Relaxed crystal structures

Cs2TiS3 (Cmcm), relaxed in rev-vdW-DF2:
{"group": "Cmcm", "cell": {"a": 12.471, "b": 9.026, "c": 6.517}, "sites": [["Cs", "8g", 0.1553, 0.1618, 0.25], ["Ti", "4c", 0, 0.5788, 0.25], ["S", "4c", 0, 0.8263, 0.25], ["S", "8e", 0.3705, 0, 0]]}

Cs3Sc3Ti2S10 (Cm), relaxed in rev-vdW-DF2:
{"group": "Cm", "cell": {"a": 31.15, "b": 3.689, "c": 11.707, "beta": 135.35}, "sites": [["Sc", "2a", 0, 0, 0], ["Sc", "2a", 0.6036, 0, 0.0135], ["Sc", "2a", 0.3996, 0, -0.0013], ["Ti", "2a", 0.1993, 0, 0.0012], ["Ti", "2a", 0.8019, 0, 0.0006], ["S", "2a", 0.1176, 0, 0.1867], ["S", "2a", 0.8849, 0, 0.8247], ["S", "2a", 0.72, 0, 0.1752], ["S", "2a", 0.2818, 0, 0.8263], ["S", "2a", 0.3105, 0, 0.1603], ["S", "2a", 0.6912, 0, 0.8451], ["S", "2a", 0.9072, 0, 0.1703], ["S", "2a", 0.0947, 0, 0.8356], ["S", "2a", 0.5115, 0, 0.174], ["S", "2a", 0.4897, 0, 0.829], ["Cs", "2a", 0.1205, 0, 0.5036], ["Cs", "2a", 0.2714, 0, 0.498], ["Cs", "2a", 0.9361, 0, 0.5102]]}

Cs2BaTiS5 (P21), relaxed in rev-vdW-DF2:
{"group": "P2_1", "cell": {"a": 10.168, "b": 5.961, "c": 9.815, "beta": 120.62}, "sites": [["Ti", "2a", 0.0163, 0.022, 0.0015], ["S", "2a", 0.1949, 0.2335, -0.0103], ["S", "2a", 0.0142, 0.2336, 0.2046], ["S", "2a", 0.8036, 0.2325, 0.808], ["Ba", "2a", 0.6585, 0.2278, 0.0202], ["Cs", "2a", 0.9687, 0.2364, 0.59], ["Cs", "2a", 0.3963, 0.2364, 0.3885], ["S", "2a", 0.3565, 0.0527, 0.7189], ["S", "2a", 0.3589, 0.4103, 0.7189]]}

K2BaTiS5 (P21), relaxed in rev-vdW-DF2:
{"group": "P2_1", "cell": {"a": 9.575, "b": 5.91, "c": 9.229, "beta": 121.3}, "sites": [["Ti", "2a", 0.0205, 0.022, 0.0061], ["S", "2a", 0.2129, 0.2318, -0.007], ["S", "2a", 0.0222, 0.2339, 0.221], ["S", "2a", 0.793, 0.2301, 0.7922], ["Ba", "2a", 0.6476, 0.2268, 0.0224], ["K", "2a", 0.9758, 0.2347, 0.5958], ["K", "2a", 0.4044, 0.2372, 0.389], ["S", "2a", 0.3395, 0.0505, 0.6835], ["S", "2a", 0.3421, 0.4114, 0.6842]]}

Cs2BaTiSe5 (P21), relaxed in rev-vdW-DF2:
{"group": "P2_1", "cell": {"a": 10.607, "b": 6.144, "c": 10.174, "beta": 121.07}, "sites": [["Ti", "2a", 0.012, 0.022, 0.001], ["Se", "2a", 0.1975, 0.238, -0.0079], ["Se", "2a", 0.0141, 0.2354, 0.211], ["Se", "2a", 0.7978, 0.2343, 0.7981], ["Ba", "2a", 0.6583, 0.2318, 0.014], ["Cs", "2a", 0.975, 0.2362, 0.5912], ["Cs", "2a", 0.3964, 0.2357, 0.3933], ["Se", "2a", 0.3555, 0.0365, 0.7159], ["Se", "2a", 0.3583, 0.4323, 0.7158]]}

Cs2BaTiSe5 (P212121), relaxed in rev-vdW-DF2:
{"group": "P2_12_12_1", "cell": {"a": 10.074, "b": 6.29, "c": 17.984}, "sites": [["Ti", "4a", 0.9866, 0.0449, 0.2376], ["Se", "4a", 0.8949, 0.2486, 0.1383], ["Se", "4a", 0.1995, 0.2528, 0.2528], ["Se", "4a", 0.8887, 0.254, 0.3425], ["Ba", "4a", 0.1659, 0.2427, 0.4324], ["Cs", "4a", 0.599, 0.2576, 0.2436], ["Cs", "4a", 0.2162, 0.2546, 0.0619], ["Se", "4a", 0.4779, 0.0595, 0.43], ["Se", "4a", 0.4749, 0.4435, 0.4277]]}

Cs2BaTiSe5 (Pnma), relaxed in rev-vdW-DF2:
{"group": "Pnma", "cell": {"a": 8.736, "b": 13.693, "c": 11.417}, "sites": [["Ti", "4c", 0.2549, 0.25, 0.0259], ["Se", "8d", 0.332, 0.1099, 0.138], ["Se", "4c", -0.0194, 0.25, 0.0485], ["Se", "4c", 0.2765, 0.25, 0.8067], ["Se", "4c", 0.5297, 0.25, 0.8938], ["Ba", "4c", 0.1395, 0.25, 0.3302], ["Cs", "8d", 0.982, 0.0562, 0.8274]]}
